Relaxed point defects in Ba2YBiO6 (R-3)

Each is one defect in a periodic cell, named by the atoms that it adds and removes. Nearby atoms may have rearranged, and its site needn't be the most stable one. Unless it was free, the lattice is the bulk crystal's, which may come from another functional.

Ba in place of one Y atom (Ba13Bi6O36Y5, charge -1), relaxed in r2SCAN:
60
Lattice="0 3.5164 9.8781 0 10.5491 0 -9.1358 5.2745 0" pbc="T T T"
Y -6.097 10.548 0.034
Ba -0.001 10.547 0.002
O -1.573 4.192 1.238
Ba -6.022 6.982 1.197
Ba -0.053 7.016 1.219
Ba -3.039 12.374 1.209
O -4.683 4.55 1.284
O -2.811 7.079 1.253
O -8.693 7.264 1.328
O -4.743 9.344 1.288
O -5.701 12.295 1.329
O -7.59 14.47 1.294
O -1.911 9.927 1.362
O -7.775 10.012 1.359
Bi -3.116 8.771 2.511
Bi -9.121 8.858 2.507
Bi -6.037 14.016 2.519
O -1.374 2.441 3.632
O -6.379 5.235 3.652
O -0.323 5.246 3.712
Ba -3.052 5.273 3.701
O -4.429 7.627 3.652
O -1.433 8.163 3.657
Ba -6.1 10.547 3.709
Ba -0.009 10.545 3.703
O -4.445 13.465 3.736
O -7.594 8.244 3.829
O -3.409 10.445 3.777
O -7.385 12.955 3.756
Y -6.123 7.042 4.938
Y -0.002 7.032 4.938
Y -3.015 12.296 4.939
O -1.546 11.093 6.047
O -4.695 5.873 6.145
O -1.755 6.384 6.12
O -5.732 8.893 6.101
Ba -9.131 8.792 6.173
Ba -3.04 8.792 6.168
O -7.706 11.175 6.22
O -4.71 11.71 6.225
O -8.817 14.091 6.166
Ba -6.088 14.063 6.176
O -2.761 14.103 6.224
O -7.765 16.895 6.243
Bi -3.099 5.321 7.359
Bi -0.018 10.48 7.37
Bi -6.023 10.567 7.366
O -1.363 9.33 8.521
O -7.23 9.411 8.516
O -0.445 12.078 8.545
O -1.546 4.865 8.581
O -3.435 7.042 8.55
O -4.396 9.992 8.588
O -6.328 12.26 8.624
O -4.455 14.788 8.593
O -7.566 15.149 8.64
Ba -6.1 6.967 8.668
Ba -9.087 12.324 8.658
Ba -3.117 12.355 8.681
Y -3.042 8.79 9.844

Ba in place of one Bi atom (Ba13Bi5O36Y6, charge -3), relaxed in r2SCAN:
60
Lattice="0 3.5164 9.8781 0 10.5491 0 -9.1358 5.2745 0" pbc="T T T"
Y -0.023 0.039 0.024
Y -3.097 5.221 0.002
Y -6.038 10.559 0.042
O -4.502 9.334 1.081
O -7.583 14.692 1.122
O -1.515 4.169 1.175
Ba -6.09 7.025 1.234
O -2.651 7.095 1.19
O -8.797 7.12 1.282
Ba -9.077 12.278 1.292
Ba -2.987 12.322 1.267
O -7.648 9.826 1.396
O -5.586 12.274 1.449
O -4.667 4.615 1.453
O -1.541 9.913 1.481
Bi -3.019 8.785 2.439
Bi -9.128 8.788 2.475
Bi -6.099 14.043 2.48
O -7.563 12.882 3.436
O -4.456 7.678 3.48
O -3.486 10.535 3.537
O -1.465 2.482 3.561
O -0.322 5.214 3.629
O -6.446 5.212 3.688
Ba -3.041 5.269 3.72
Ba -6.118 10.534 3.704
O -7.591 8.149 3.755
O -1.55 8.101 3.784
Ba -0.024 10.511 3.814
O -4.62 13.518 3.861
Y -6.05 7.059 4.925
Y -9.112 12.269 4.943
Y -3.076 12.307 4.913
O -1.711 11.015 5.755
O -4.471 5.938 6.049
O -7.608 11.067 6.033
O -8.516 13.961 5.962
Ba -3.005 8.767 6.126
O -5.657 8.931 6.135
Ba -9.113 8.726 6.222
Ba -6.016 14.115 6.174
O -2.704 14.118 6.235
O -1.577 6.329 6.348
O -7.484 6.646 6.342
O -4.689 11.682 6.311
Bi -6.098 10.564 7.392
Bi -3.04 5.281 7.453
Ba -0.038 10.518 7.518
O -1.725 8.959 8.369
O -7.552 9.535 8.509
O -0.643 12.693 8.532
O -4.457 14.658 8.475
Ba -0.017 7.025 8.641
Ba -6.174 7.074 8.623
O -6.436 12.302 8.564
Ba -3.133 12.299 8.6
O -3.588 6.841 8.75
O -4.656 9.914 8.777
O -1.546 4.844 8.858
O -7.416 15.415 9.18

Ba in place of one Bi atom (Ba13Bi5O36Y6, charge -2, atomic moments summing to 1 μB), loosely relaxed in r2SCAN:
60
Lattice="0 3.5164 9.8781 0 10.5491 0 -9.1358 5.2745 0" pbc="T T T"
Y -0.014 0.04 0.036
Y -3.102 5.228 0.016
Y -6.032 10.555 0.049
O -4.502 9.354 1.089
O -7.583 14.7 1.132
O -1.513 4.173 1.168
Ba -6.09 7.032 1.238
O -2.668 7.092 1.192
O -8.81 7.123 1.274
Ba -9.092 12.28 1.297
Ba -2.992 12.318 1.259
O -4.663 4.609 1.442
O -7.647 9.827 1.396
O -5.617 12.293 1.42
O -1.546 9.9 1.467
Bi -3.021 8.78 2.439
Bi -9.129 8.787 2.476
Bi -6.098 14.05 2.483
O -4.469 7.688 3.488
O -7.559 12.894 3.453
O -1.467 2.479 3.564
O -0.314 5.216 3.628
O -3.454 10.521 3.564
O -6.439 5.215 3.689
Ba -3.042 5.266 3.712
Ba -6.114 10.531 3.712
O -7.605 8.14 3.768
O -1.555 8.087 3.777
Ba -0.026 10.512 3.795
O -4.617 13.505 3.854
Y -6.051 7.056 4.918
Y -9.117 12.258 4.938
Y -3.083 12.309 4.908
O -1.709 11.024 5.801
O -8.568 13.988 5.942
O -4.477 5.942 6.047
Ba -3.035 8.749 6.113
O -7.609 11.095 6.053
Ba -9.113 8.748 6.221
O -5.699 8.912 6.15
Ba -6.036 14.105 6.168
O -2.72 14.108 6.231
O -1.576 6.319 6.34
O -4.687 11.672 6.306
O -7.487 6.598 6.358
Bi -3.042 5.276 7.439
Bi -6.097 10.567 7.397
Ba -0.034 10.504 7.526
O -1.706 8.994 8.36
O -7.546 9.546 8.527
O -0.584 12.672 8.525
O -4.47 14.686 8.478
Ba -0.008 7 8.646
Ba -6.137 7.091 8.637
O -6.42 12.307 8.573
Ba -3.114 12.313 8.603
O -3.524 6.874 8.718
O -1.551 4.794 8.835
O -4.64 9.914 8.767
O -7.42 15.422 9.158

Y in place of one O atom (Ba12Bi6O35Y7, charge +3), relaxed in r2SCAN:
60
Lattice="0 3.5164 9.8781 0 10.5491 0 -9.1358 5.2745 0" pbc="T T T"
Y -2.965 5.233 0
Ba -3.777 12.464 0.405
O -7.964 9.885 0.924
O -4.836 4.462 1.008
Ba -5.865 6.988 1.211
O -2.875 7.193 1.191
Ba -9.04 12.316 1.228
O -6.242 12.395 1.162
O -4.554 9.656 1.324
O -2.011 3.708 1.424
O -1.701 10.397 1.467
O -7.752 14.974 1.494
Bi -8.88 8.73 2.387
Bi -6.043 14.066 2.435
Bi -2.965 8.876 2.509
Y -2.176 12.305 2.603
O -4.188 13.114 3.312
O -7.102 8.205 3.407
O -1.267 8.108 3.457
O -0.052 5.143 3.572
O -5.956 5.169 3.707
Ba -3.001 5.288 3.681
Ba -5.946 10.611 3.748
O -4.225 7.817 3.775
O -7.289 13.084 3.801
O -3.052 10.526 3.857
Ba -8.882 15.607 3.914
O -1.069 2.183 4.225
Y -6.031 7.069 4.897
Y -9.065 12.242 4.871
Y -3.059 12.227 5.334
O -1.641 6.3 6.041
O -2.806 14.221 5.98
O -7.822 16.858 6.147
O -4.615 6.022 6.178
Ba -3.034 8.717 6.198
Ba -9.091 8.813 6.165
O -4.867 11.624 6.213
O -9.043 14.094 6.187
Ba -6.104 14.125 6.193
O -6.004 8.823 6.253
O -7.725 11.234 6.295
O -1.776 11.162 6.645
Bi -3.006 5.279 7.232
Bi -6.118 10.528 7.46
Bi -9.128 15.786 7.469
O -4.47 14.663 8.323
O -3.199 7.053 8.421
O -7.406 15.15 8.422
Ba -0.004 7.016 8.476
Ba -6.213 7.136 8.478
O -1.486 4.587 8.555
O -4.453 9.835 8.569
O -6.215 12.176 8.712
O -1.173 9.426 8.839
O -7.496 9.612 8.792
O -0.109 12.215 8.767
Ba -3.111 12.262 8.774
Y -6.187 13.991 9.814
Y -0.027 14.007 9.856

Y in place of one O atom (Ba12Bi6O35Y7, charge +4, atomic moments summing to 0.9 μB), loosely relaxed in r2SCAN:
60
Lattice="0 3.5164 9.8781 0 10.5491 0 -9.1358 5.2745 0" pbc="T T T"
Ba -3.78 12.496 0.371
O -7.968 9.817 0.948
O -4.745 4.449 1.069
Ba -5.88 6.971 1.205
O -2.884 7.178 1.191
Ba -9.033 12.339 1.227
O -6.239 12.402 1.15
O -4.542 9.69 1.346
O -1.849 3.598 1.419
O -1.686 10.338 1.459
O -7.709 15.005 1.481
Bi -6.032 14.057 2.442
Bi -8.976 8.814 2.46
Bi -2.978 8.844 2.51
Y -2.251 12.154 2.622
O -4.185 13.069 3.296
O -7.231 8.086 3.37
O -1.288 8.099 3.465
O -0.087 5.205 3.596
O -5.936 5.146 3.729
Ba -3.035 5.292 3.691
O -4.294 7.83 3.749
Ba -5.951 10.601 3.757
O -7.294 13.076 3.791
O -3.023 10.488 3.901
Ba -8.846 15.595 3.923
O -1.015 2.243 4.106
Y -6.04 7.055 4.911
Y -9.072 12.275 4.899
Y -3.068 12.255 5.33
O -1.655 6.314 6.042
O -2.812 14.243 5.962
O -4.62 6.044 6.189
Ba -3.04 8.738 6.183
Ba -9.096 8.817 6.201
O -6.031 8.844 6.217
O -4.854 11.626 6.203
O -9.054 14.113 6.192
Ba -6.111 14.121 6.209
O -7.807 16.86 6.159
O -7.725 11.248 6.299
O -1.733 11.231 6.611
Bi -3.007 5.29 7.233
Bi -6.117 10.535 7.449
Bi -9.124 15.798 7.47
O -4.48 14.68 8.326
O -3.166 7.067 8.425
O -7.427 15.132 8.447
Ba -0.007 7.028 8.474
Ba -6.212 7.132 8.475
O -4.445 9.825 8.549
O -1.49 4.578 8.553
O -6.179 12.175 8.714
O -1.189 9.455 8.833
O -7.489 9.618 8.782
O -0.081 12.221 8.766
Ba -3.101 12.289 8.777
Y -2.982 8.788 9.841
Y -6.189 13.987 9.824
Y -0.016 14.005 9.845

Y in place of one O atom (Ba12Bi6O35Y7, charge +2, atomic moments summing to 1 μB), relaxed in r2SCAN:
60
Lattice="0 3.5164 9.8781 0 10.5491 0 -9.1358 5.2745 0" pbc="T T T"
Ba -3.706 12.342 0.411
O -8.004 9.883 0.887
O -4.86 4.418 0.964
Ba -5.83 6.979 1.21
O -2.953 7.03 1.202
Ba -9.057 12.297 1.237
O -6.224 12.369 1.161
O -4.634 9.679 1.267
O -2.018 3.749 1.449
O -1.562 10.743 1.488
O -7.766 14.924 1.481
Bi -8.855 8.735 2.396
Bi -6.041 14.054 2.421
Bi -2.952 8.88 2.506
Y -2.194 12.421 2.683
O -4.241 13.164 3.344
O -7.049 8.225 3.362
O -1.193 8.068 3.478
O -0.01 5.145 3.586
O -5.974 5.195 3.664
Ba -3 5.358 3.655
Ba -5.903 10.621 3.723
O -4.219 7.835 3.84
O -7.268 13.08 3.811
O -3.063 10.601 3.893
Ba -8.91 15.609 3.875
O -1.02 2.187 4.298
Y -6.039 7.074 4.885
Y -9.048 12.242 4.876
Y -3.052 12.224 5.38
O -2.818 14.26 5.904
O -1.653 6.32 6.033
O -7.845 16.869 6.147
O -4.654 6.02 6.196
Ba -3.033 8.71 6.189
Ba -9.089 8.824 6.184
O -6.03 8.821 6.246
O -4.878 11.64 6.23
O -9.039 14.1 6.19
Ba -6.105 14.135 6.165
O -7.731 11.234 6.323
O -1.806 11.149 6.693
Bi -3.015 5.266 7.205
Bi -6.122 10.517 7.459
Bi -9.134 15.787 7.473
O -4.459 14.624 8.3
O -3.194 6.996 8.424
O -7.399 15.168 8.398
O -1.469 4.546 8.478
Ba -0.017 7.002 8.471
Ba -6.189 7.114 8.49
O -4.452 9.802 8.533
O -6.226 12.155 8.716
O -1.171 9.397 8.828
O -7.479 9.599 8.805
Ba -3.141 12.196 8.822
O -0.155 12.186 8.802
Y -6.211 13.988 9.796
Y -2.971 8.697 9.876
Y -0.022 14.016 9.855

Y in place of one Ba atom (Ba11Bi6O36Y7, charge +1), loosely relaxed in r2SCAN:
60
Lattice="0 3.5164 9.8781 0 10.5491 0 -9.1358 5.2745 0" pbc="T T T"
Y -6.091 10.557 0.022
Y -0.005 10.552 0.021
Y -3.046 5.265 0.061
O -8.855 7.163 1.125
O -1.744 9.838 1.147
O -7.634 14.646 1.105
Ba -6.117 7.057 1.207
O -4.631 9.389 1.236
Ba -9.102 12.332 1.245
Ba -3.045 12.265 1.197
O -7.821 9.9 1.259
O -5.789 12.378 1.259
O -1.667 4.089 1.378
O -4.742 4.677 1.403
O -2.7 7.051 1.38
Bi -9.118 8.737 2.487
Bi -3.004 8.835 2.487
Bi -6.154 14.079 2.48
O -7.428 8.202 3.602
O -3.388 10.575 3.594
O -7.5 12.895 3.57
O -1.089 2.078 3.721
O -0.319 5.15 3.744
Ba -3.054 5.27 3.71
O -4.311 7.713 3.735
O -1.271 8.556 3.735
Ba -6.096 10.56 3.688
O -6.798 15.73 3.714
O -4.56 13.51 3.77
Y -0.001 10.542 4.233
Y -6.102 7.029 4.907
Y -0.006 7.04 4.92
Y -3.035 12.304 4.911
O -1.523 11.04 6.005
O -8.807 14.255 6.014
O -7.943 16.879 6.004
O -4.674 5.885 6.165
O -1.708 6.402 6.185
Ba -9.105 8.846 6.196
O -5.902 8.807 6.222
Ba -3.106 8.789 6.2
O -7.647 11.286 6.186
O -4.644 11.55 6.241
Ba -6.052 14.01 6.2
O -2.749 14.116 6.16
Bi -3.049 5.28 7.388
Bi -6.087 10.547 7.415
Bi -0.012 10.546 7.43
O -0.288 12.29 8.524
O -1.453 4.636 8.591
O -3.311 6.983 8.636
O -7.494 9.51 8.573
O -1.367 9.452 8.594
O -6.316 12.263 8.621
O -4.412 14.75 8.587
O -7.515 15.206 8.57
Ba -6.074 7.065 8.679
O -4.521 9.871 8.677
Ba -9.132 12.259 8.679
Ba -3.08 12.325 8.683

Y in place of one Bi atom (Ba12Bi5O36Y7, charge -2), loosely relaxed in r2SCAN:
60
Lattice="0 3.5164 9.8781 0 10.5491 0 -9.1358 5.2745 0" pbc="T T T"
Y -0.004 0.015 0.009
Y -3.057 5.26 0
Ba -9.125 12.305 1.131
Ba -6.089 7.033 1.228
Ba -3.04 12.301 1.23
O -7.688 14.677 1.237
O -1.638 4.112 1.282
O -4.762 4.618 1.292
O -8.843 7.101 1.278
O -2.75 7.079 1.264
O -4.634 9.381 1.253
O -7.782 9.878 1.269
O -1.689 9.905 1.304
O -5.773 12.339 1.294
Bi 0.001 3.516 2.471
Bi -3.035 8.789 2.472
Bi -6.1 14.065 2.469
O -4.375 7.687 3.645
O -3.361 10.515 3.647
O -7.446 12.948 3.636
O -1.352 2.428 3.672
O -6.382 5.226 3.675
O -0.293 5.208 3.659
Ba -3.045 5.274 3.714
O -7.497 8.192 3.657
O -1.447 8.176 3.703
Ba -6.095 10.552 3.709
O -4.498 13.474 3.685
Ba -0.006 10.547 3.816
Y -6.077 7.047 4.94
Y -9.13 12.29 4.933
Y -3.061 12.31 4.945
O -1.704 11.168 6.123
O -8.807 14.014 6.149
O -4.641 5.875 6.185
O -1.703 6.364 6.213
Ba -9.125 8.716 6.212
Ba -2.981 8.831 6.205
O -5.752 8.865 6.183
O -7.698 11.104 6.163
O -4.786 11.671 6.194
Ba -6.148 14.097 6.201
O -2.748 14.123 6.206
O -7.723 16.993 6.152
Bi -3.044 5.274 7.416
Bi -6.091 10.547 7.403
Y 0.001 10.548 7.411
Ba -6.153 6.992 8.618
O -3.382 6.956 8.636
Ba -0.01 7.103 8.609
O -7.431 9.458 8.607
O -4.493 9.947 8.633
O -6.387 12.248 8.612
Ba -2.986 12.274 8.614
O -4.35 14.7 8.623
O -1.438 4.716 8.656
O -1.414 9.374 8.662
O -0.328 12.359 8.666
O -7.43 15.205 8.697
Y -6.074 14.06 9.875

Y in place of one Bi atom (Ba12Bi5O36Y7, charge -1, atomic moments summing to 0.9 μB), loosely relaxed in r2SCAN:
60
Lattice="0 3.5164 9.8781 0 10.5491 0 -9.1358 5.2745 0" pbc="T T T"
Y -9.134 5.3 0.014
Y -3.06 5.258 0.014
Y -6.072 10.536 0.015
Ba -6.087 7.036 1.233
O -4.63 9.39 1.247
Ba -9.129 12.307 1.175
Ba -3.041 12.302 1.236
O -7.676 14.677 1.224
O -1.627 4.119 1.273
O -4.747 4.615 1.299
O -8.846 7.099 1.277
O -2.754 7.082 1.266
O -7.784 9.874 1.267
O -1.679 9.889 1.301
O -5.784 12.344 1.288
Bi 0.001 3.515 2.47
Bi -3.036 8.79 2.472
Bi -6.099 14.064 2.468
O -4.389 7.69 3.64
O -7.456 12.965 3.637
O -1.35 2.431 3.674
O -6.381 5.223 3.674
O -0.288 5.209 3.661
Ba -3.047 5.269 3.707
O -7.507 8.187 3.666
O -1.459 8.175 3.716
O -3.349 10.51 3.654
Ba -6.093 10.552 3.705
O -4.505 13.465 3.693
Ba -0.006 10.546 3.77
Y -6.075 7.047 4.926
Y 0 7.005 4.928
Y -3.063 12.319 4.925
O -1.685 11.162 6.119
O -4.645 5.883 6.182
O -1.694 6.356 6.219
Ba -9.128 8.757 6.197
Ba -3.008 8.799 6.193
O -5.766 8.858 6.185
O -7.679 11.126 6.156
O -4.754 11.658 6.206
O -8.804 14.022 6.158
Ba -6.13 14.082 6.182
O -2.758 14.118 6.208
O -7.726 16.992 6.168
Bi -3.049 5.274 7.414
Bi -6.085 10.547 7.404
Y 0.001 10.545 7.41
Ba -6.124 7.023 8.628
O -3.368 6.962 8.634
Ba -0.007 7.065 8.622
O -1.412 9.376 8.647
O -7.441 9.465 8.599
O -4.489 9.939 8.636
O -6.377 12.253 8.611
Ba -3.006 12.289 8.637
O -4.381 14.713 8.611
O -1.455 4.694 8.662
O -0.329 12.35 8.656
O -7.45 15.212 8.703

Bi in place of one O atom (Ba12Bi7O35Y6, charge +1), loosely relaxed in r2SCAN:
60
Lattice="0 3.5164 9.8781 0 10.5491 0 -9.1358 5.2745 0" pbc="T T T"
Bi -7.647 7.751 0.31
O -7.913 9.897 0.966
O -4.693 4.283 1.188
Ba -0.02 6.938 1.219
O -2.753 7.162 1.248
O -4.636 9.437 1.309
O -6.037 12.307 1.27
Ba -3.188 12.365 1.254
O -7.692 14.925 1.342
O -1.814 4.23 1.379
O -1.651 10.057 1.368
Ba -5.335 6.695 1.808
Bi -0.122 3.414 2.539
Bi -2.973 8.867 2.506
Bi -6.142 14.008 2.488
O -0.203 5.199 3.623
O -1.351 8.203 3.625
O -7.389 8.149 3.748
Ba -6.14 10.488 3.674
O -7.504 12.991 3.662
O -4.56 13.297 3.675
O -6.212 5.131 3.796
Ba -2.963 5.106 3.835
O -3.336 10.476 3.764
Ba -9.101 15.805 3.817
O -1.447 2.455 3.899
O -4.208 7.712 3.855
Y -0.007 6.988 4.859
Y -6.083 7.037 5.031
Y -3.115 12.259 5.004
Ba -0.055 3.506 6.138
O -1.738 6.249 6.09
Ba -3.055 8.782 6.103
O -7.668 11.111 6.08
O -8.944 14.136 6.135
Ba -6.137 14.056 6.153
O -2.871 14.08 6.241
O -7.841 16.937 6.178
O -4.717 5.862 6.304
O -5.726 8.796 6.269
O -1.642 11.17 6.251
O -4.739 11.664 6.378
Bi -3.093 5.232 7.419
Bi -6.125 10.498 7.374
Bi -0.006 10.576 7.393
Ba -0.438 7.243 8.21
O -3.238 7.057 8.506
O -7.525 9.367 8.475
O -6.685 12.292 8.485
O -7.501 15.251 8.534
O -1.476 4.683 8.633
O -1.416 9.605 8.645
O -0.296 12.248 8.643
Ba -6.061 7.048 8.66
Ba -3.073 12.257 8.665
O -4.392 14.737 8.683
O -4.644 9.977 8.785
Y -0.087 13.966 9.801
Y -3.045 8.78 9.86
Y -6.095 14.087 9.86

Bi in place of one O atom (Ba12Bi7O35Y6, charge +3), loosely relaxed in r2SCAN:
60
Lattice="0 3.5164 9.8781 0 10.5491 0 -9.1358 5.2745 0" pbc="T T T"
Ba -5.655 7.232 0.958
O -2.966 7.285 1.002
O -5.743 12.519 1.126
O -7.668 14.763 1.147
Ba -0.091 7.248 1.154
Ba -3.092 12.3 1.17
O -4.79 4.748 1.316
O -4.582 9.698 1.286
O -7.753 10.365 1.316
O -1.523 9.914 1.428
O -1.949 4.327 1.489
Bi -0.059 3.873 2.188
Bi -3.06 8.814 2.434
Bi -6.113 14.099 2.414
Bi -8.276 6.5 2.523
O -7.294 8.108 3.432
O -0.953 1.902 3.642
O -6.706 5.327 3.581
O -4.451 7.731 3.595
O -1.587 7.761 3.565
Ba -6.032 10.577 3.648
O -7.514 13.047 3.608
Ba -3.09 5.353 3.721
O -4.529 13.46 3.686
O -0.292 5.019 3.845
O -3.221 10.378 3.824
Ba -0.485 9.933 4.267
Y -9.121 12.15 4.9
Y -3.014 12.297 4.908
Y -6.061 7.026 4.976
Ba -9.085 8.702 6.049
O -4.592 5.899 6.114
O -4.725 11.617 6.145
O -7.858 16.797 6.095
Ba -3.199 8.705 6.232
O -6.002 8.819 6.214
O -7.679 11.198 6.174
Ba -6.094 14.052 6.173
O -2.687 14.093 6.16
O -1.632 6.328 6.252
O -1.712 11.077 6.323
O -8.945 13.948 6.343
Bi -3.017 5.264 7.382
Bi 0 10.511 7.444
Bi -6.106 10.584 7.369
Ba -9.112 12.3 8.432
O -4.5 9.859 8.496
Ba -3.083 12.33 8.493
O -0.276 12.285 8.533
O -4.389 14.757 8.516
O -7.455 15.288 8.527
O -3.307 6.991 8.581
O -6.248 12.319 8.593
O -1.477 4.715 8.745
Ba -6.069 7.104 8.656
O -1.253 9.462 8.745
O -7.492 9.698 8.724
Y -0.04 13.97 9.708
Y -3.055 8.802 9.82
Y -6.085 14.199 9.822

Bi in place of one O atom (Ba12Bi7O35Y6, charge +5), loosely relaxed in r2SCAN:
60
Lattice="0 3.5164 9.8781 0 10.5491 0 -9.1358 5.2745 0" pbc="T T T"
Bi -0.702 1.681 1.149
O -1.388 3.761 1.078
O -4.49 9.558 1.145
Ba -5.876 7.028 1.191
O -2.754 7.154 1.246
O -7.703 9.453 1.228
Ba -9.074 12.361 1.191
O -7.618 14.781 1.211
O -4.623 4.42 1.296
Ba -3.677 12.3 1.263
O -1.439 10.178 1.398
O -6.153 12.278 1.368
Bi -3.022 8.868 2.485
Bi -6.125 14.113 2.519
Bi -9.042 9.148 2.726
O -1.25 2.288 3.287
O -0.574 5.591 3.416
O -6.279 5.358 3.588
O -4.511 7.876 3.595
O -3.28 10.627 3.576
O -7.538 13.157 3.703
Ba -3.24 5.409 3.757
O -1.53 8.201 3.779
Ba -5.942 10.622 3.834
O -4.551 13.393 3.752
Ba -9.039 15.636 3.914
O -7.653 8.381 3.985
Y -2.976 12.307 4.949
Y -6.074 7.064 4.976
Y -9.117 12.325 4.966
O -1.468 11.137 6.019
O -4.519 5.956 6.133
O -7.589 11.162 6.086
Ba -3.043 8.79 6.19
O -4.591 11.522 6.214
O -8.785 14.053 6.206
Ba -6.004 14.053 6.173
O -1.52 6.206 6.32
Ba -9.061 8.783 6.276
O -5.812 8.783 6.299
O -2.679 14.069 6.339
O -7.685 16.856 6.312
Bi -3.008 5.283 7.448
Bi -6.041 10.529 7.396
Bi -9.133 15.739 7.358
Ba -9.019 12.41 8.394
O -1.401 9.412 8.52
O -0.493 12.107 8.507
O -6.241 12.27 8.538
Ba -5.941 6.988 8.553
O -3.264 6.983 8.614
O -7.525 9.573 8.577
Ba -3.179 12.271 8.618
O -4.487 14.875 8.608
O -4.544 9.838 8.725
O -7.649 15.138 8.716
O -1.401 4.738 9.014
Y -8.922 18.903 9.579
Y -6.151 14.018 9.84
Y -2.988 8.766 9.864

Bi in place of one O atom (Ba12Bi7O35Y6, charge -1), loosely relaxed in r2SCAN:
60
Lattice="0 3.5164 9.8781 0 10.5491 0 -9.1358 5.2745 0" pbc="T T T"
O -4.436 9.716 0.994
O -7.627 14.683 1
O -1.545 4.098 1.053
Ba -5.382 7.314 1.067
O -2.779 6.919 1.209
O -5.809 12.444 1.168
O -4.679 4.605 1.344
Ba -0.001 6.959 1.281
Ba -3.083 12.355 1.28
O -7.614 10.028 1.422
O -0.913 10.727 1.612
Bi -8.14 6.43 1.728
Bi -2.828 8.907 2.441
Bi -6.13 14.09 2.428
Bi -0.021 3.629 2.533
O -4.494 7.87 3.486
O -7.608 13.047 3.516
Ba -3.134 5.338 3.635
O -0.454 5.335 3.6
Ba -5.995 10.587 3.649
O -4.619 13.329 3.682
O -1.507 2.587 3.777
O -6.29 5.107 3.824
O -3.283 10.523 3.825
O -1.566 8.05 4.024
O -7.552 8.517 4.057
Ba -0.246 10.363 4.202
Y -6.134 7.106 4.847
Y -3.109 12.338 4.932
Y -9.121 12.255 4.964
Ba -0.098 3.548 5.981
O -4.502 6.061 5.998
O -7.571 11.184 6.047
Ba -3.091 8.72 6.135
Ba -6.074 14.084 6.083
O -5.695 8.768 6.246
O -2.89 14.109 6.222
O -1.629 11.228 6.273
O -4.734 11.64 6.295
O -8.769 14.038 6.281
O -7.807 16.9 6.339
O -1.493 6.2 6.408
Bi -3.117 5.276 7.364
Bi -6.127 10.485 7.355
Bi -0.066 10.467 7.468
O -7.67 9.313 8.216
O -4.694 14.838 8.324
O -1.449 9.221 8.387
Ba -3.247 12.361 8.454
O -3.402 6.9 8.619
Ba -6.068 6.996 8.573
Ba -0.002 6.981 8.616
O -4.564 9.85 8.624
O -1.73 4.472 8.747
O -6.393 12.163 8.66
O -0.647 11.935 8.846
O -7.696 15.21 8.763
Y -0.113 13.843 9.445
Y -3.006 8.71 9.814
Y -6.128 14.12 9.845

Bi in place of one O atom (Ba12Bi7O35Y6, charge +2, atomic moments summing to 0.9 μB), loosely relaxed in r2SCAN:
60
Lattice="0 3.5164 9.8781 0 10.5491 0 -9.1358 5.2745 0" pbc="T T T"
Ba -5.654 7.243 0.915
O -2.944 7.278 1.013
O -4.815 4.631 1.135
Ba -0.058 7.125 1.215
O -7.801 10.127 1.176
Ba -3.098 12.317 1.214
O -5.806 12.416 1.2
O -7.688 14.708 1.195
O -4.582 9.677 1.266
O -1.548 9.942 1.417
O -1.945 4.37 1.499
Bi -0.124 3.678 2.257
Bi -3.062 8.819 2.427
Bi -6.07 14.069 2.4
Bi -8.087 6.291 2.549
O -6.295 5.374 3.461
O -1.568 7.786 3.547
O -7.321 8.076 3.492
O -4.429 7.763 3.625
Ba -6.1 10.528 3.614
O -4.485 13.484 3.642
O -1.221 2.132 3.717
Ba -3.068 5.362 3.724
O -7.464 13.109 3.675
O -0.162 5.096 3.755
O -3.293 10.403 3.809
Ba -0.691 10.061 4.321
Y -9.116 12.194 4.902
Y -3.076 12.35 4.915
Y -6.051 7.036 4.982
Ba -9.122 8.7 5.983
O -7.892 16.757 6.013
O -4.808 11.629 6.108
O -4.601 5.931 6.165
O -1.653 6.317 6.207
Ba -3.219 8.703 6.243
O -6.001 8.806 6.23
O -7.736 11.177 6.206
Ba -6.118 14.084 6.156
O -2.738 14.111 6.2
O -8.967 13.97 6.35
O -1.769 11.125 6.409
Bi -3.008 5.28 7.402
Bi -6.12 10.582 7.355
Bi -9.132 15.804 7.451
O -4.47 9.894 8.466
Ba -9.094 12.32 8.484
O -0.223 12.304 8.541
Ba -3.072 12.359 8.52
O -7.421 15.31 8.496
O -3.259 7.024 8.56
O -6.238 12.328 8.553
O -4.378 14.798 8.565
O -1.452 4.726 8.747
Ba -6.047 7.104 8.665
O -7.446 9.67 8.739
O -1.213 9.479 8.775
Y -0.018 13.99 9.729
Y -3.034 8.813 9.818
Y -6.106 14.163 9.814

Bi in place of one O atom (Ba12Bi7O35Y6, charge +4, atomic moments summing to 0.9 μB), relaxed in r2SCAN:
60
Lattice="0 3.5164 9.8781 0 10.5491 0 -9.1358 5.2745 0" pbc="T T T"
Ba -5.574 7.263 0.936
O -2.914 7.248 1.049
Ba -0.059 7.211 1.16
Ba -3.111 12.265 1.155
O -5.822 12.461 1.172
O -7.669 14.794 1.175
O -4.768 4.712 1.339
O -4.53 9.698 1.253
O -7.811 10.168 1.251
O -1.876 4.197 1.447
O -1.481 9.913 1.441
Bi -8.171 6.401 2.348
Bi -0.071 3.824 2.377
Bi -3.027 8.824 2.444
Bi -6.106 14.074 2.425
O -7.325 8.103 3.332
O -0.894 1.961 3.45
O -6.741 5.357 3.547
O -4.47 7.777 3.589
O -1.573 7.806 3.606
O -7.519 13.062 3.62
Ba -3.108 5.389 3.724
Ba -5.999 10.577 3.665
O -4.543 13.477 3.709
O -3.198 10.43 3.79
O -0.344 5.037 3.94
Ba -0.462 10.014 4.259
Y -9.124 12.198 4.949
Y -3.054 12.316 4.926
Y -6.089 7.054 4.967
O -4.614 5.924 6.088
O -4.723 11.604 6.144
O -2.709 14.116 6.147
O -7.854 16.821 6.115
Ba -9.102 8.746 6.155
Ba -3.189 8.723 6.236
O -6.022 8.837 6.194
O -7.677 11.221 6.199
Ba -6.1 14.055 6.192
O -1.648 6.358 6.274
O -1.683 11.139 6.29
O -8.951 13.974 6.339
Bi -3.042 5.281 7.371
Bi -0.003 10.513 7.442
Bi -6.107 10.579 7.378
O -4.491 9.843 8.503
Ba -9.116 12.324 8.488
Ba -3.085 12.327 8.491
O -4.423 14.775 8.503
O -3.328 6.984 8.594
Ba -6.073 7.089 8.647
O -6.219 12.311 8.591
O -0.282 12.257 8.554
O -7.485 15.269 8.56
O -1.496 4.685 8.71
O -1.29 9.474 8.717
O -7.499 9.685 8.726
Y -0.071 13.958 9.675
Y -3.038 8.776 9.829
Y -6.087 14.171 9.816
